Relaxed point defects in Ba2NbInO6 (Fm-3m)

Each is one defect in a periodic cell, named by the atoms that it adds and removes. Nearby atoms may have rearranged, and its site needn't be the most stable one. Unless it was free, the lattice is the bulk crystal's, which may come from another functional.

One O vacancy (Ba12In6Nb6O35, charge +2), loosely relaxed in r2SCAN:
59
Lattice="8.3071 4.1536 -4.1536 4.1536 -8.3071 -4.1536 -4.1536 -4.1536 -8.3071" pbc="T T T"
Ba 6.17 -6.187 -14.481
O 6.16 -8.366 -12.521
O 2.154 -8.254 -12.469
Nb 4.134 -8.304 -12.468
O 4.174 -6.313 -12.471
O 8.315 -6.157 -12.462
O 6.3 -4.209 -12.455
Nb 8.28 -4.153 -12.454
In 4.151 -4.133 -12.454
O 4.366 -1.934 -12.468
O 4.171 -8.323 -10.472
O 8.324 -4.148 -10.453
O 4.374 -0.001 -10.531
Ba 6.212 -6.254 -10.398
Ba 2.093 -6.239 -10.408
O -0.13 -4.149 -10.411
Ba 2.083 -10.311 -10.321
O 0.006 -8.307 -10.31
O 4.144 -4.145 -10.312
Ba 2.022 -2.122 -10.341
Ba 6.22 -2.136 -10.327
O 2.003 -8.266 -8.272
In 4.164 -8.302 -8.295
O -0.13 -6.264 -8.299
O 8.329 -6.293 -8.302
O 4.141 -6.159 -8.305
In 0.093 -4.155 -8.309
O 2.155 -4.154 -8.306
Nb 4.157 -4.157 -8.307
O 6.142 -4.154 -8.314
In 8.254 -4.155 -8.308
Nb 12.286 -4.153 -8.309
O 10.437 -4.14 -8.309
O 4.148 -2.152 -8.314
O -0.133 -2.053 -8.318
O 8.316 -2.01 -8.318
In 4.152 -0.01 -8.332
Nb 8.28 -0.01 -8.313
O 6.301 -0.002 -8.25
Ba 2.043 -6.183 -6.283
Ba 6.232 -6.166 -6.298
O 4.143 -4.163 -6.304
O 8.318 -0.004 -6.307
Ba 6.172 2.019 -6.276
O -0.131 -4.164 -6.199
O 8.322 -4.16 -6.17
Ba 2.093 -2.057 -6.223
Ba 6.213 -2.066 -6.21
O 4.168 0.01 -6.151
O 4.362 -8.307 -6.09
O 4.376 -6.375 -4.155
O 2.003 -4.2 -4.199
In 4.165 -4.17 -4.161
O 0.011 -2.154 -4.155
O 2.154 0.012 -4.203
Nb 4.134 0.004 -4.161
O 4.166 -1.991 -4.145
O 6.16 0.052 -4.101
Ba 2.083 -2.144 -2.157

One O vacancy (Ba12In6Nb6O35), loosely relaxed in r2SCAN:
59
Lattice="8.3071 4.1536 -4.1536 4.1536 -8.3071 -4.1536 -4.1536 -4.1536 -8.3071" pbc="T T T"
Ba 6.202 -6.213 -14.495
O 2.154 -8.279 -12.477
Nb 4.14 -8.301 -12.454
O 6.168 -8.288 -12.503
O 4.176 -6.286 -12.467
O 8.328 -6.172 -12.464
In 4.15 -4.14 -12.457
O 4.305 -1.967 -12.461
O 6.315 -4.17 -12.448
Nb 8.302 -4.144 -12.447
O 4.166 -8.301 -10.455
O 0.039 -4.156 -10.491
O 4.31 0.001 -10.495
Ba 2.033 -6.185 -10.354
Ba 6.213 -6.241 -10.388
O 8.327 -4.165 -10.443
Ba 2.065 -10.322 -10.323
O 0.028 -8.321 -10.306
O 4.148 -4.146 -10.316
Ba 1.982 -2.154 -10.309
Ba 6.184 -2.15 -10.314
O 2.027 -8.346 -8.265
In 4.163 -8.308 -8.293
O 0.061 -6.335 -8.304
O 8.325 -6.295 -8.319
O 4.142 -6.164 -8.298
In -0.54 -4.154 -8.309
Nb 4.09 -4.155 -8.308
O 6.149 -4.154 -8.31
In 8.28 -4.159 -8.303
Nb 12.39 -4.155 -8.308
O 2.153 -4.15 -8.312
O 10.488 -4.147 -8.311
O 4.149 -2.147 -8.317
O 0.038 -1.972 -8.307
O 8.325 -2.018 -8.297
In 4.15 -0.005 -8.322
O 6.315 -0.012 -8.289
Nb 8.301 -0.015 -8.318
Ba 2.003 -6.156 -6.308
Ba 6.2 -6.162 -6.302
O 4.144 -4.164 -6.299
Ba 2.033 -2.109 -6.277
O 8.329 0.002 -6.29
O 8.323 -4.144 -6.167
Ba 6.212 -2.074 -6.221
O 4.175 0.004 -6.176
Ba 6.205 2.035 -6.249
O 4.31 -8.31 -6.121
O 0.06 -4.159 -6.127
O 4.312 -6.342 -4.152
In 4.164 -4.169 -4.154
O 4.163 -2.008 -4.16
O 2.154 0.016 -4.182
Nb 4.139 -0.008 -4.161
O 6.167 0.038 -4.177
O 2.028 -4.201 -4.117
O 0.03 -2.156 -4.142
Ba 2.061 -2.138 -2.14

One O vacancy (Ba12In6Nb6O35, charge -2, atomic moments summing to 1.6 μB), loosely relaxed in r2SCAN:
59
Lattice="8.3071 4.1536 -4.1536 4.1536 -8.3071 -4.1536 -4.1536 -4.1536 -8.3071" pbc="T T T"
Ba 6.298 -6.303 -14.602
O 6.162 -8.441 -12.483
Nb 4.146 -8.307 -12.46
O 4.346 -6.301 -12.482
O 8.199 -6.143 -12.456
In 4.163 -4.182 -12.479
O 2.165 -8.087 -12.406
O 6.318 -4.033 -12.407
O 4.037 -2.094 -12.439
O 4.2 -8.279 -10.454
O 0.046 -4.159 -10.476
O 8.357 -4.163 -10.457
Ba 6.244 -6.227 -10.389
Ba 2.087 -2.059 -10.405
O 4.284 0.002 -10.372
Ba 2.034 -10.324 -10.317
O -0.041 -8.291 -10.309
Ba 2.019 -6.172 -10.319
O 4.134 -4.187 -10.314
Ba 6.165 -2.155 -10.311
O 2.004 -8.395 -8.355
O 6.187 -4.266 -8.365
Nb -0.012 -8.275 -8.295
In 4.161 -8.311 -8.322
O 0.123 -6.304 -8.292
O 8.446 -6.32 -8.314
O 4.061 -6.159 -8.294
Nb -3.946 -4.172 -8.31
In -0.66 -4.185 -8.324
Nb 4.106 -4.154 -8.307
In 8.346 -4.164 -8.306
O 2.191 -4.043 -8.288
O 10.467 -4.034 -8.28
O 4.286 -2.152 -8.295
O -0.131 -1.972 -8.288
O 8.19 -2.012 -8.315
In 4.162 0.012 -8.287
Nb 8.292 -0.023 -8.343
O 6.322 0.115 -8.213
Ba 6.191 -6.166 -6.307
O 4.224 -4.139 -6.303
Ba 2.015 -2.137 -6.301
O 8.384 -0.021 -6.32
O 4.17 -8.343 -6.238
Ba 2.098 -6.265 -6.211
O -0.033 -4.172 -6.158
O 8.26 -4.152 -6.154
Ba 6.237 -2.073 -6.243
O 4.133 -0.004 -6.162
Ba 6.293 2.135 -6.167
O 4.382 -6.229 -4.162
O 2.009 -4.273 -4.207
In 4.166 -4.145 -4.156
O 0.12 -2.162 -4.201
O 3.997 -2.01 -4.169
O 6.157 -0.175 -4.195
Nb 4.143 -0.014 -4.15
O 2.16 0.134 -4.162
Ba 2.013 -2.165 -2.168

One O vacancy (Ba12In6Nb6O35, charge -1, atomic moments summing to 0.9 μB), loosely relaxed in r2SCAN:
59
Lattice="8.3071 4.1536 -4.1536 4.1536 -8.3071 -4.1536 -4.1536 -4.1536 -8.3071" pbc="T T T"
Ba 6.252 -6.246 -14.568
O 6.181 -8.387 -12.538
Nb 4.155 -8.301 -12.464
O 4.298 -6.295 -12.471
O 8.245 -6.156 -12.487
In 4.151 -4.174 -12.471
O 2.171 -8.15 -12.431
O 6.327 -4.069 -12.434
O 4.034 -2.084 -12.44
O 4.202 -8.286 -10.455
O 0.042 -4.161 -10.475
O 4.357 0 -10.478
Ba 6.237 -6.236 -10.388
O 8.343 -4.179 -10.449
Ba 2.047 -2.113 -10.381
Ba 2.064 -10.303 -10.338
O 0.014 -8.285 -10.302
Ba 2.039 -6.183 -10.341
O 4.138 -4.195 -10.313
Ba 6.196 -2.175 -10.326
O 2.036 -8.392 -8.283
Nb 0.002 -8.284 -8.29
In 4.173 -8.307 -8.295
O 0.12 -6.316 -8.285
O 8.411 -6.316 -8.313
O 4.079 -6.166 -8.265
Nb -4.102 -4.159 -8.304
In -0.589 -4.177 -8.319
Nb 4.085 -4.155 -8.31
O 6.166 -4.235 -8.349
In 8.32 -4.165 -8.305
O 2.154 -4.077 -8.292
O 10.468 -4.052 -8.29
O 4.245 -2.145 -8.336
O -0.074 -1.97 -8.304
O 8.221 -2.01 -8.322
In 4.161 0.006 -8.316
O 6.309 0.085 -8.252
Ba 6.207 -6.154 -6.286
O 4.196 -4.124 -6.309
Ba 2.033 -2.113 -6.29
O 8.361 -0.025 -6.315
Ba 2.055 -6.201 -6.232
O -0.003 -4.157 -6.153
O 8.279 -4.139 -6.165
Ba 6.225 -2.073 -6.243
O 4.13 -0.002 -6.172
Ba 6.253 2.074 -6.188
O 4.304 -8.332 -6.131
O 4.309 -6.235 -4.163
Nb -0.019 -4.166 -4.184
O 2.004 -4.229 -4.169
In 4.162 -4.147 -4.161
O 0.086 -2.149 -4.157
O 4.027 -2.017 -4.166
O 6.148 -0.15 -4.2
Nb 4.141 -0.019 -4.15
O 2.152 0.094 -4.157
Ba 2.048 -2.168 -2.142

One O vacancy (Ba12In6Nb6O35, charge +1, atomic moments summing to 0.6 μB), loosely relaxed in r2SCAN:
59
Lattice="8.3071 4.1536 -4.1536 4.1536 -8.3071 -4.1536 -4.1536 -4.1536 -8.3071" pbc="T T T"
Ba 6.187 -6.198 -14.493
O 2.152 -8.267 -12.479
Nb 4.14 -8.292 -12.465
O 6.161 -8.308 -12.52
O 4.169 -6.292 -12.468
O 8.321 -6.171 -12.468
Nb 8.299 -4.162 -12.452
In 4.15 -4.134 -12.456
O 4.331 -1.954 -12.464
O 6.311 -4.184 -12.446
O 4.163 -8.306 -10.465
O -0.013 -4.152 -10.471
O 4.338 -0.002 -10.51
Ba 2.06 -6.217 -10.387
Ba 6.213 -6.242 -10.396
O 8.321 -4.163 -10.445
Ba 2.081 -10.334 -10.339
O 0.02 -8.317 -10.307
O 4.12 -4.143 -10.314
Ba 2.001 -2.128 -10.335
Ba 6.211 -2.129 -10.335
O 2.02 -8.329 -8.265
In 4.162 -8.306 -8.295
O 0.004 -6.319 -8.3
O 8.317 -6.289 -8.315
O 4.116 -6.158 -8.302
In -0.107 -4.154 -8.311
Nb 4.104 -4.154 -8.31
O 6.119 -4.156 -8.315
In 8.258 -4.155 -8.308
Nb 12.34 -4.153 -8.31
O 2.101 -4.15 -8.309
O 10.465 -4.148 -8.307
O 4.126 -2.151 -8.318
O -0.02 -1.993 -8.316
O 8.313 -2.018 -8.303
In 4.15 -0.008 -8.33
O 6.311 -0.011 -8.274
Nb 8.298 -0.012 -8.303
Ba 2.02 -6.181 -6.283
Ba 6.22 -6.181 -6.283
O 4.122 -4.164 -6.306
O 8.328 0.002 -6.293
Ba 6.188 2.03 -6.267
O 8.309 -4.145 -6.175
Ba 2.061 -2.077 -6.248
Ba 6.213 -2.068 -6.222
O 4.163 0.007 -6.172
O 4.33 -8.307 -6.109
O -0.001 -4.161 -6.145
O 4.337 -6.354 -4.154
In 4.162 -4.169 -4.158
O 4.156 -1.999 -4.161
O 2.152 0.023 -4.19
Nb 4.14 0.001 -4.172
O 6.162 0.049 -4.162
O 2.019 -4.205 -4.139
O 0.027 -2.157 -4.145
Ba 2.08 -2.123 -2.13

One O vacancy (Ba12In6Nb6O35, charge +2), relaxed in HSE06:
59
Lattice="8.3071 4.1536 -4.1536 4.1536 -8.3071 -4.1536 -4.1536 -4.1536 -8.3071" pbc="T T T"
Ba 6.168 -6.182 -14.479
O 6.154 -8.365 -12.516
O 2.161 -8.262 -12.471
Nb 4.135 -8.305 -12.468
O 4.172 -6.321 -12.47
O 8.313 -6.149 -12.465
O 6.308 -4.198 -12.458
Nb 8.282 -4.151 -12.454
In 4.151 -4.133 -12.452
O 4.354 -1.924 -12.465
O 4.171 -8.32 -10.48
O 8.321 -4.148 -10.462
O 4.361 -0.002 -10.54
Ba 6.215 -6.254 -10.399
Ba 2.09 -6.242 -10.409
O -0.127 -4.15 -10.414
Ba 2.083 -10.302 -10.317
O 0.004 -8.307 -10.303
O 4.149 -4.149 -10.305
Ba 2.024 -2.126 -10.339
Ba 6.222 -2.144 -10.322
O 1.997 -8.267 -8.273
In 4.165 -8.302 -8.297
O -0.126 -6.267 -8.299
O 8.326 -6.3 -8.298
O 4.147 -6.153 -8.305
In 0.115 -4.154 -8.309
O 2.171 -4.154 -8.306
Nb 4.164 -4.156 -8.308
O 6.139 -4.157 -8.311
In 8.25 -4.155 -8.309
Nb 12.274 -4.151 -8.311
O 10.436 -4.14 -8.313
O 4.154 -2.159 -8.312
O -0.13 -2.05 -8.316
O 8.314 -2.002 -8.317
In 4.151 -0.011 -8.331
O 6.308 -0.001 -8.261
Nb 8.282 -0.011 -8.313
Ba 2.039 -6.182 -6.283
Ba 6.234 -6.169 -6.296
O 4.15 -4.161 -6.311
O 8.316 -0.001 -6.314
Ba 6.169 2.016 -6.281
O -0.128 -4.163 -6.196
O 8.32 -4.164 -6.163
Ba 2.091 -2.055 -6.222
Ba 6.215 -2.065 -6.21
O 4.353 -8.306 -6.084
O 4.167 0.008 -6.143
O 4.365 -6.381 -4.156
O 1.998 -4.197 -4.197
In 4.166 -4.168 -4.162
O 0.009 -2.162 -4.156
O 2.161 0.012 -4.197
Nb 4.135 0.004 -4.159
O 4.166 -1.985 -4.147
O 6.154 0.047 -4.102
Ba 2.082 -2.146 -2.162

One O vacancy (Ba12In6Nb6O35, charge +1, atomic moments summing to 0.5 μB), relaxed in HSE06:
59
Lattice="8.3071 4.1536 -4.1536 4.1536 -8.3071 -4.1536 -4.1536 -4.1536 -8.3071" pbc="T T T"
Ba 6.185 -6.192 -14.489
O 2.16 -8.272 -12.479
Nb 4.143 -8.293 -12.466
O 6.158 -8.308 -12.515
O 4.169 -6.299 -12.466
O 8.32 -6.165 -12.469
Nb 8.301 -4.162 -12.453
In 4.151 -4.136 -12.454
O 4.315 -1.946 -12.463
O 6.319 -4.179 -12.449
O 4.166 -8.304 -10.474
O 8.32 -4.162 -10.454
O -0.013 -4.149 -10.477
O 4.321 -0.003 -10.518
Ba 2.063 -6.222 -10.39
Ba 6.214 -6.243 -10.393
Ba 2.084 -10.333 -10.339
O 0.022 -8.32 -10.301
O 4.124 -4.145 -10.306
Ba 2.004 -2.128 -10.335
Ba 6.213 -2.129 -10.336
O 2.015 -8.33 -8.267
In 4.164 -8.306 -8.299
O 0.003 -6.326 -8.301
O 8.316 -6.296 -8.314
O 4.12 -6.152 -8.304
In -0.084 -4.153 -8.311
Nb 4.107 -4.155 -8.309
O 6.111 -4.156 -8.314
In 8.248 -4.156 -8.308
Nb 12.325 -4.152 -8.311
O 2.112 -4.149 -8.309
O 10.463 -4.146 -8.311
O 4.13 -2.158 -8.316
O -0.019 -1.987 -8.317
O 8.313 -2.01 -8.303
In 4.151 -0.01 -8.328
O 6.319 -0.009 -8.279
Nb 8.301 -0.011 -8.302
Ba 2.021 -6.179 -6.285
Ba 6.221 -6.182 -6.282
O 4.125 -4.162 -6.312
O 8.325 0.004 -6.299
Ba 6.185 2.025 -6.271
O 8.309 -4.148 -6.168
Ba 2.063 -2.074 -6.242
Ba 6.214 -2.071 -6.221
O 4.163 0.004 -6.164
O 4.317 -8.307 -6.103
O -0.002 -4.161 -6.138
O 4.323 -6.361 -4.155
In 4.164 -4.165 -4.158
O 4.159 -1.99 -4.162
O 2.16 0.021 -4.185
Nb 4.142 0.002 -4.171
O 6.157 0.046 -4.161
O 2.015 -4.203 -4.138
O 0.027 -2.163 -4.143
Ba 2.084 -2.125 -2.132

One O vacancy (Ba12In6Nb6O35), relaxed in HSE06:
59
Lattice="8.3071 4.1536 -4.1536 4.1536 -8.3071 -4.1536 -4.1536 -4.1536 -8.3071" pbc="T T T"
Ba 6.195 -6.208 -14.493
O 2.163 -8.279 -12.475
Nb 4.144 -8.302 -12.456
O 6.166 -8.288 -12.501
O 4.177 -6.294 -12.463
O 8.329 -6.167 -12.468
O 6.326 -4.168 -12.45
In 4.152 -4.143 -12.457
O 4.297 -1.959 -12.461
Nb 8.306 -4.145 -12.447
O 4.167 -8.297 -10.463
O 0.034 -4.155 -10.5
O 8.327 -4.164 -10.45
O 4.3 0 -10.503
Ba 2.033 -6.185 -10.355
Ba 6.217 -6.242 -10.39
Ba 2.066 -10.318 -10.317
O 0.031 -8.325 -10.3
O 4.152 -4.147 -10.31
Ba 1.976 -2.157 -10.306
Ba 6.188 -2.15 -10.312
O 2.026 -8.347 -8.266
In 4.166 -8.308 -8.296
O 0.059 -6.346 -8.304
O 8.323 -6.3 -8.318
O 4.146 -6.158 -8.299
In -0.547 -4.153 -8.31
Nb 4.089 -4.155 -8.307
O 6.142 -4.154 -8.31
In 8.271 -4.159 -8.304
Nb 12.372 -4.154 -8.308
O 2.163 -4.149 -8.312
O 10.488 -4.148 -8.311
O 4.153 -2.152 -8.316
O 0.033 -1.962 -8.307
O 8.325 -2.012 -8.297
In 4.152 -0.005 -8.319
O 6.326 -0.01 -8.291
Nb 8.306 -0.016 -8.317
Ba 2 -6.153 -6.309
Ba 6.201 -6.16 -6.302
O 4.148 -4.162 -6.304
Ba 2.033 -2.107 -6.277
O 8.331 0.007 -6.295
Ba 6.196 2.031 -6.254
O 8.321 -4.145 -6.162
Ba 6.218 -2.073 -6.219
O 4.175 0 -6.169
O 4.303 -8.312 -6.112
O 0.057 -4.158 -6.116
O 4.304 -6.35 -4.152
In 4.167 -4.166 -4.155
O 4.165 -2 -4.164
O 2.163 0.015 -4.182
Nb 4.144 -0.006 -4.161
O 6.166 0.036 -4.177
O 2.026 -4.199 -4.116
O 0.033 -2.162 -4.138
Ba 2.066 -2.145 -2.145

One O vacancy (Ba12In6Nb6O35, charge -1, atomic moments summing to 0.9 μB), loosely relaxed in HSE06:
59
Lattice="8.3071 4.1536 -4.1536 4.1536 -8.3071 -4.1536 -4.1536 -4.1536 -8.3071" pbc="T T T"
Ba 6.247 -6.244 -14.569
O 6.175 -8.385 -12.536
Nb 4.154 -8.299 -12.464
O 4.294 -6.3 -12.473
O 8.251 -6.155 -12.49
In 4.151 -4.174 -12.469
O 2.177 -8.155 -12.436
O 6.333 -4.083 -12.435
O 4.047 -2.08 -12.442
O 4.202 -8.289 -10.464
O 0.047 -4.16 -10.494
O 8.338 -4.179 -10.456
O 4.357 0 -10.483
Ba 6.236 -6.241 -10.391
Ba 2.04 -2.12 -10.377
Ba 2.051 -10.307 -10.341
O 0.014 -8.284 -10.294
Ba 2.032 -6.179 -10.338
O 4.144 -4.198 -10.304
Ba 6.183 -2.172 -10.33
O 2.027 -8.391 -8.283
Nb 0 -8.291 -8.291
In 4.172 -8.308 -8.298
O 0.118 -6.334 -8.285
O 8.402 -6.322 -8.314
O 4.087 -6.16 -8.265
Nb -4.123 -4.154 -8.305
In -0.567 -4.175 -8.318
Nb 4.101 -4.157 -8.309
O 6.169 -4.234 -8.345
In 8.318 -4.164 -8.306
O 2.189 -4.08 -8.294
O 10.463 -4.05 -8.29
O 4.245 -2.154 -8.337
O -0.061 -1.957 -8.304
O 8.227 -2.003 -8.323
In 4.165 0.005 -8.317
Nb 8.287 -0.012 -8.332
O 6.317 0.076 -8.252
Ba 6.196 -6.156 -6.281
O 4.197 -4.12 -6.315
Ba 2.027 -2.116 -6.292
O 8.358 -0.024 -6.317
Ba 2.047 -6.192 -6.238
O 8.278 -4.143 -6.159
Ba 6.224 -2.072 -6.238
O 4.136 -0.004 -6.169
Ba 6.251 2.072 -6.186
O 4.314 -8.332 -6.13
O 0.007 -4.155 -6.135
O 4.3 -6.233 -4.162
O 1.997 -4.216 -4.163
In 4.163 -4.144 -4.157
O 0.076 -2.155 -4.155
O 4.034 -2.008 -4.162
O 6.14 -0.136 -4.196
Nb 4.138 -0.017 -4.156
O 2.157 0.091 -4.166
Ba 2.039 -2.166 -2.14

One O vacancy (Ba12In6Nb6O35, charge -2, atomic moments summing to 1.6 μB), relaxed in HSE06:
59
Lattice="8.3071 4.1536 -4.1536 4.1536 -8.3071 -4.1536 -4.1536 -4.1536 -8.3071" pbc="T T T"
Ba 6.304 -6.311 -14.606
O 6.153 -8.431 -12.483
Nb 4.143 -8.306 -12.458
O 4.332 -6.304 -12.481
O 8.214 -6.14 -12.457
In 4.165 -4.182 -12.478
O 2.171 -8.096 -12.406
O 6.327 -4.05 -12.413
O 4.065 -2.092 -12.444
O 4.195 -8.281 -10.458
O 0.044 -4.158 -10.49
O 8.35 -4.16 -10.465
Ba 6.241 -6.232 -10.393
Ba 2.097 -2.053 -10.415
O 4.277 0 -10.375
Ba 2.024 -10.33 -10.323
O -0.038 -8.29 -10.303
Ba 2.021 -6.165 -10.319
O 4.144 -4.183 -10.307
Ba 6.163 -2.155 -10.316
O 2 -8.391 -8.355
O 6.186 -4.26 -8.359
Nb -0.013 -8.279 -8.295
In 4.163 -8.309 -8.322
O 0.119 -6.317 -8.296
O 8.43 -6.326 -8.317
O 4.074 -6.151 -8.296
Nb -3.969 -4.166 -8.309
In -0.64 -4.185 -8.323
Nb 4.108 -4.155 -8.308
In 8.338 -4.163 -8.306
O 2.208 -4.047 -8.29
O 10.447 -4.044 -8.278
O 4.286 -2.159 -8.297
O -0.123 -1.962 -8.287
O 8.192 -2.004 -8.312
In 4.163 0.011 -8.287
Nb 8.29 -0.022 -8.34
O 6.328 0.109 -8.215
Ba 6.186 -6.171 -6.301
O 4.223 -4.139 -6.312
Ba 2.014 -2.138 -6.305
O 8.384 -0.015 -6.325
O 4.177 -8.337 -6.236
Ba 2.1 -6.27 -6.204
Ba 6.235 -2.071 -6.236
O 4.135 -0.01 -6.159
Ba 6.3 2.144 -6.158
O -0.033 -4.173 -6.145
O 8.258 -4.156 -6.145
O 4.366 -6.228 -4.163
O 2.002 -4.259 -4.201
In 4.167 -4.145 -4.157
O 0.113 -2.166 -4.2
O 4.009 -2.007 -4.164
O 6.151 -0.16 -4.195
Nb 4.143 -0.013 -4.153
O 2.167 0.118 -4.169
Ba 2.009 -2.162 -2.162
